Relaxed structures: Ibam Ba2ZnBi2(011) on P63/m Si3N4(11-20)

2 cells of Ba2ZnBi2(011) on 3 of Si3N4(11-20), with [1-11] along [0001]; the film is strained by −0.4% and −1.8% in the plane and +0.9% along its normal. The learned potential PET-MAD placed the film on the substrate, for up to three pairs of terminations. DFT then relaxed up to 6 Å on each side of the interface, with the rest of the substrate held and the rest of the film rigid, and the same atoms of each slab alone.

The interface (28 Ba, 28 Bi, 120 N, 90 Si and 14 Zn atoms), relaxed in r2SCAN+rVV10:
280
Lattice="-8.7082 0 0 -2.9027 -13.1585 0 0 0 56" pbc="T T F"
N -9.436 -4.468 6.894
N -6.533 -4.468 6.894
N -3.63 -4.468 6.894
Si -7.984 -4.862 7.473
Si -5.081 -4.862 7.473
Si -2.179 -4.862 7.473
N -7.984 -6.797 7.758
N -5.081 -6.797 7.758
N -2.178 -6.797 7.758
N -10.887 -10.964 8.197
N -7.984 -10.964 8.197
N -5.082 -10.964 8.197
Si -9.435 -7.538 8.174
Si -6.532 -7.538 8.174
Si -3.63 -7.538 8.174
Si -9.435 -10.64 8.87
Si -6.533 -10.64 8.87
Si -3.63 -10.64 8.87
N -9.436 -8.802 9.233
N -6.533 -8.802 9.233
N -3.631 -8.802 9.233
N -7.983 -4.515 9.317
N -5.081 -4.515 9.317
N -2.178 -4.515 9.317
Si -7.981 -3.107 10.169
Si -5.078 -3.107 10.169
Si -2.176 -3.107 10.169
N -6.53 -2.224 10.37
N -3.627 -2.224 10.37
N -0.725 -2.224 10.37
N -9.435 -11.152 10.627
N -6.532 -11.152 10.627
N -3.63 -11.152 10.627
Si -7.981 -5.599 10.611
Si -5.078 -5.599 10.611
Si -2.176 -5.599 10.611
N -9.432 -6.504 10.737
N -6.53 -6.504 10.737
N -3.627 -6.504 10.737
Si -9.434 -8.278 10.838
Si -6.531 -8.278 10.838
Si -3.629 -8.278 10.838
Si -10.886 -11.575 11.422
Si -7.984 -11.575 11.422
Si -5.081 -11.575 11.422
N -7.984 -0.177 11.648
N -5.081 -0.177 11.648
N -2.178 -0.177 11.648
N -7.983 -8.617 11.683
N -5.08 -8.617 11.683
N -2.178 -8.617 11.683
Si -6.532 -1.072 11.716
Si -3.629 -1.072 11.716
Si -0.727 -1.072 11.716
N -7.981 -4.289 11.901
N -5.079 -4.289 11.901
N -2.176 -4.289 11.901
Si -9.433 -3.874 12.861
Si -6.53 -3.874 12.861
Si -3.627 -3.874 12.861
N -10.885 -10.965 13.055
N -7.982 -10.965 13.055
N -5.08 -10.965 13.055
N -6.531 -2.193 13.055
N -3.628 -2.193 13.055
N -0.726 -2.193 13.055
Si -7.982 -9.251 13.27
Si -5.08 -9.251 13.27
Si -2.177 -9.251 13.27
N -9.434 -8.752 14.077
N -6.531 -8.752 14.077
N -3.628 -8.752 14.077
Si -10.885 -12.009 14.432
Si -7.982 -12.009 14.432
Si -5.08 -12.009 14.432
N -9.434 -4.608 14.426
N -6.531 -4.608 14.426
N -3.628 -4.608 14.426
N -9.434 -12.958 14.461
N -6.531 -12.958 14.461
N -3.628 -12.958 14.461
Si -6.531 -1.522 14.648
Si -3.628 -1.522 14.648
Si -0.726 -1.522 14.648
Si -7.982 -5.057 15.261
Si -5.08 -5.057 15.261
Si -2.177 -5.057 15.261
N -7.983 -6.78 15.448
N -5.08 -6.78 15.448
N -2.177 -6.78 15.448
Si -9.434 -7.729 15.477
Si -6.531 -7.729 15.477
Si -3.628 -7.729 15.477
N -7.982 -1.972 15.484
N -5.08 -1.972 15.484
N -2.177 -1.972 15.484
N -10.885 -10.986 15.832
N -7.982 -10.986 15.832
N -5.08 -10.986 15.832
Si -9.434 -10.487 16.639
Si -6.531 -10.487 16.639
Si -3.628 -10.487 16.639
N -9.434 -8.772 16.854
N -6.531 -8.772 16.854
N -3.628 -8.772 16.854
N -7.982 -4.386 16.854
N -5.08 -4.386 16.854
N -2.177 -4.386 16.854
Si -7.983 -2.672 17.069
Si -5.08 -2.672 17.069
Si -2.177 -2.672 17.069
N -6.531 -2.172 17.876
N -3.628 -2.172 17.876
N -0.726 -2.172 17.876
N -9.434 -11.187 18.224
N -6.531 -11.187 18.224
N -3.628 -11.187 18.224
Si -7.982 -5.43 18.231
Si -5.08 -5.43 18.231
Si -2.177 -5.43 18.231
N -9.434 -6.378 18.26
N -6.531 -6.378 18.26
N -3.628 -6.378 18.26
Si -9.434 -8.101 18.446
Si -6.531 -8.101 18.446
Si -3.628 -8.101 18.446
Si -10.885 -11.636 19.06
Si -7.982 -11.636 19.06
Si -5.08 -11.636 19.06
N -7.982 -0.201 19.246
N -5.08 -0.201 19.246
N -2.177 -0.201 19.246
N -7.983 -8.551 19.282
N -5.08 -8.551 19.282
N -2.177 -8.551 19.282
Si -6.531 -1.149 19.275
Si -3.628 -1.149 19.275
Si -0.726 -1.149 19.275
N -7.982 -4.407 19.63
N -5.08 -4.407 19.63
N -2.177 -4.407 19.63
Si -9.434 -3.907 20.437
Si -6.531 -3.907 20.437
Si -3.628 -3.907 20.437
N -10.886 -10.977 20.645
N -5.076 -10.971 20.639
N -6.525 -2.198 20.635
N -3.63 -2.198 20.636
N -0.729 -2.197 20.638
N -7.967 -10.967 20.661
Si -7.946 -9.263 20.867
Si -5.101 -9.276 20.859
Si -2.165 -9.287 20.868
N -6.511 -8.684 21.64
N -3.634 -8.876 21.834
N -9.417 -8.913 21.864
N -9.416 -12.987 22.02
N -6.523 -12.994 22.036
N -3.626 -12.997 22.019
Si -10.878 -12.106 21.977
Si -7.958 -12.069 22.021
Si -5.081 -12.079 21.982
N -9.433 -4.55 22.037
N -6.545 -4.576 22.008
N -3.63 -4.577 22.012
Si -6.526 -1.572 22.264
Si -3.624 -1.579 22.267
Si -0.728 -1.587 22.28
Si -5.092 -4.857 22.846
Si -7.989 -4.937 22.92
Si -2.173 -4.907 22.923
N -7.971 -6.701 22.977
N -2.183 -6.68 22.952
Si -6.564 -7.685 23.067
N -7.97 -1.999 23.068
N -5.075 -2.006 23.075
N -2.188 -2.004 23.083
Si -3.613 -7.569 23.155
Si -9.433 -7.532 23.212
N -5.106 -6.655 23.215
N -10.869 -10.959 23.314
N -5.072 -10.97 23.31
N -7.961 -11.008 23.415
Si -9.393 -10.084 23.492
Si -3.634 -10.11 23.505
Si -6.479 -10.518 24.294
N -6.571 -8.794 24.356
N -9.453 -8.722 24.43
N -3.621 -8.722 24.405
N -7.965 -4.34 24.501
N -5.106 -4.329 24.454
N -2.211 -4.342 24.506
Si -7.966 -2.565 24.786
Si -2.195 -2.572 24.813
Si -5.097 -2.531 24.802
Si -5.104 -5.814 25.207
N -6.531 -2.076 25.544
N -0.725 -2.065 25.451
N -3.65 -2.145 25.579
N -9.436 -6.414 25.697
N -6.554 -6.454 25.809
N -3.665 -6.449 25.784
Si -8.013 -5.384 25.885
Si -2.191 -5.379 25.915
Si -6.606 -8.208 25.992
Si -3.619 -8.193 26.114
Si -9.485 -8.118 26.121
Bi -5.546 -11.08 26.805
N -5.141 -8.684 26.775
N -8.016 -8.598 26.87
N -2.198 -8.582 26.877
Ba -8.864 -0.799 27.59
Zn -7.995 -10.306 27.948
Zn -1.824 -4.564 28.077
Ba -4.743 -2.063 28.1
Bi -7.887 -4.1 28.193
Ba -6.236 -6.963 28.777
Bi -9.379 -11.953 29.507
Ba -2.098 -8.651 29.547
Bi -3.566 -5.31 29.873
Bi -2.058 -1.306 30.753
Ba -6.247 -11.239 31.266
Bi -7.894 -8.066 31.35
Ba -9.152 -4.509 31.398
Zn -3.692 -3.332 31.731
Zn -9.358 -10.308 32.034
Ba -7.916 -0.095 32.644
Bi -3.286 -9.809 32.85
Ba -4.913 -6.587 32.857
Bi -6.167 -3.179 32.943
Bi -8.104 -11.373 34.332
Bi -2.299 -4.794 34.332
Ba -9.294 -7.935 34.492
Ba -3.488 -1.356 34.492
Zn -10.74 -10.878 35.21
Zn -4.934 -4.299 35.21
Ba -5.194 -9.986 35.959
Ba -8.096 -3.407 35.959
Bi -3.437 -13.146 36.104
Bi -6.34 -6.567 36.104
Bi -2.054 -9.262 37.548
Bi -4.957 -2.683 37.548
Ba -9.007 -12.418 37.695
Ba -3.202 -5.839 37.695
Zn -3.463 -11.532 38.441
Zn -6.366 -4.953 38.441
Ba -7.817 -7.888 39.159
Ba -2.012 -1.308 39.159
Bi -6.099 -11.027 39.327
Bi -9.002 -4.447 39.327
Bi -10.943 -12.66 40.753
Bi -5.137 -6.081 40.753
Ba -3.424 -9.222 40.912
Ba -6.327 -2.643 40.912
Zn -4.87 -12.165 41.63
Zn -7.773 -5.586 41.63
Ba -8.032 -11.273 42.379
Ba -2.227 -4.694 42.379
Bi -9.179 -7.854 42.525
Bi -3.373 -1.274 42.525
Bi -4.893 -10.549 43.969
Bi -7.795 -3.969 43.969
Ba -6.041 -7.126 44.116
Ba -0.235 -0.547 44.116
Zn -6.306 -12.851 44.89
Zn -9.208 -6.272 44.89
Ba -10.657 -9.314 45.536
Ba -4.851 -2.735 45.536
Bi -8.878 -12.385 45.866
Bi -3.072 -5.806 45.866
Bi -7.927 -7.315 47.175
Bi -2.121 -0.735 47.175
Ba -6.186 -10.486 47.325
Ba -9.088 -3.906 47.325
Zn -1.749 -7.425 48.083
Zn -4.652 -0.846 48.083
Ba -10.823 -12.663 48.791
Ba -5.018 -6.083 48.791
Bi -3.353 -9.226 49.087
Bi -6.255 -2.646 49.087

The strained slab of Ibam Ba2ZnBi2(011) alone (28 Ba, 28 Bi and 14 Zn atoms), relaxed in r2SCAN+rVV10:
70
Lattice="-8.7082 0 0 -2.9027 -13.1585 0 0 0 34.56" pbc="T T F"
Bi -5.009 -10.377 6.645
Bi -7.911 -3.798 6.645
Ba -6.402 -7.076 7.036
Ba -0.597 -0.497 7.035
Zn -7.384 -11.155 7.163
Zn -1.578 -4.575 7.165
Ba -2.234 -8.879 8.448
Ba -5.137 -2.3 8.448
Bi -9.395 -12.094 8.56
Bi -3.589 -5.515 8.56
Bi -7.88 -7.97 10.04
Bi -2.074 -1.391 10.04
Ba -6.026 -11.137 10.209
Ba -8.929 -4.558 10.21
Zn -9.178 -10.3 10.878
Zn -3.373 -3.721 10.878
Ba -4.913 -6.693 11.671
Ba -7.816 -0.114 11.671
Bi -3.128 -9.816 11.778
Bi -6.03 -3.236 11.779
Bi -7.994 -11.414 13.217
Bi -2.188 -4.834 13.217
Ba -9.183 -7.976 13.377
Ba -3.378 -1.396 13.377
Zn -10.629 -10.918 14.095
Zn -4.824 -4.339 14.095
Ba -5.083 -10.026 14.844
Ba -7.986 -3.447 14.844
Bi -6.229 -6.607 14.989
Bi -0.424 -0.028 14.989
Bi -10.652 -9.302 16.433
Bi -4.846 -2.723 16.433
Ba -8.897 -12.459 16.58
Ba -3.091 -5.879 16.58
Zn -3.353 -11.572 17.326
Zn -6.256 -4.993 17.326
Ba -7.707 -7.928 18.044
Ba -1.901 -1.349 18.044
Bi -5.989 -11.067 18.211
Bi -8.892 -4.488 18.211
Bi -10.832 -12.7 19.638
Bi -5.027 -6.121 19.638
Ba -3.313 -9.262 19.797
Ba -6.216 -2.683 19.797
Zn -4.76 -12.205 20.515
Zn -7.662 -5.626 20.515
Ba -7.922 -11.313 21.264
Ba -2.116 -4.734 21.264
Bi -9.068 -7.894 21.409
Bi -3.263 -1.315 21.409
Bi -4.782 -10.589 22.854
Bi -7.685 -4.01 22.854
Ba -5.93 -7.166 23.001
Ba -8.833 -0.587 23.001
Zn -6.195 -12.892 23.775
Zn -9.098 -6.312 23.775
Ba -10.546 -9.355 24.421
Ba -4.741 -2.775 24.421
Bi -8.767 -12.425 24.751
Bi -2.962 -5.846 24.751
Bi -7.816 -7.355 26.06
Bi -2.011 -0.776 26.06
Ba -6.075 -10.526 26.21
Ba -8.978 -3.947 26.21
Zn -10.347 -7.466 26.968
Zn -4.542 -0.886 26.968
Ba -10.713 -12.703 27.676
Ba -4.907 -6.124 27.676
Bi -3.242 -9.266 27.972
Bi -6.145 -2.687 27.972
